Relaxed point defects in Sc6N3Al4 (C2/m)

Each is one defect in a periodic cell, named by the atoms that it adds and removes. Nearby atoms may have rearranged, and its site needn't be the most stable one. Unless it was free, the lattice is the bulk crystal's, which may come from another functional.

One Al vacancy (Al23N18Sc36), relaxed in r2SCAN:
77
Lattice="0 -9.8413 0 7.5722 0 -7.2217 1.8911 0 14.4393" pbc="T T T"
Sc 6.589 -4.884 -6.059
Sc 6.612 -8.141 -5.983
Sc 6.644 -1.621 -5.981
Al 5.91 -9.709 -3.641
Al 7.409 -6.282 -3.564
Al 5.041 -5.218 -3.574
Al 7.405 -3.574 -3.553
Al 5.053 -2.344 -3.604
Sc 3.774 -0.039 -1.34
Sc 6.586 -8.133 -1.249
Sc 6.629 -1.64 -1.239
Sc 3.774 -6.486 -1.095
Sc 6.583 -4.892 -1.075
Sc 3.785 -3.346 -1.141
N 5.663 -9.824 -0.057
N 2.819 -8.174 -0.036
N 8.502 -8.198 -0.002
N 8.501 -4.905 -0.002
N 2.821 -1.64 -0.045
N 8.501 -1.599 -0.002
N 5.648 -6.552 0.058
N 2.814 -4.901 0.089
N 5.657 -3.262 0.068
Sc 1.891 -9.817 1.09
Sc 7.532 -9.816 1.156
Sc 4.705 -8.251 1.187
Sc 1.826 -6.58 1.241
Sc 7.605 -6.58 1.223
Sc 1.839 -3.218 1.229
Sc 7.598 -3.234 1.228
Sc 4.708 -1.577 1.181
Sc 4.717 -4.896 1.441
Al 3.429 -9.838 3.565
Al 0.943 -8.55 3.565
Al 3.425 -7.163 3.604
Al 6.006 -7.163 3.613
Al 2.206 -4.92 3.632
Al 7.227 -4.921 3.585
Al 3.441 -2.695 3.595
Al 5.99 -2.696 3.622
Al 1.018 -1.327 3.57
Al 8.412 -1.327 3.647
Al 6.001 -9.838 3.653
Al 8.487 -8.55 3.652
Sc 4.714 -4.896 5.777
Sc 4.725 -8.25 6.03
Sc 1.825 -6.58 5.994
Sc 7.605 -6.581 5.977
Sc 1.832 -3.234 5.989
Sc 7.591 -3.218 5.988
Sc 4.723 -1.577 6.036
Sc 1.898 -9.817 6.061
Sc 7.539 -9.816 6.128
N 6.617 -4.901 7.128
N 3.774 -3.262 7.149
N 9.447 -9.798 7.217
N 3.782 -6.552 7.159
N 9.447 -6.522 7.218
N 9.447 -3.253 7.217
N 3.767 -9.824 7.274
N 6.611 -8.174 7.254
N 6.61 -1.64 7.263
Sc 5.657 -6.486 8.312
Sc 2.847 -4.891 8.292
Sc 5.645 -3.346 8.359
Sc 2.844 -8.134 8.466
Sc 2.801 -1.64 8.457
Sc 5.656 -0.039 8.558
Al 5.66 -7.958 10.828
Al 2.024 -6.282 10.781
Al 4.39 -5.213 10.792
Al 2.027 -3.573 10.77
Al 4.379 -2.341 10.821
Al 3.52 -9.708 10.858
Sc 2.819 -8.141 13.2
Sc 2.787 -1.621 13.198
Sc 2.841 -4.883 13.276
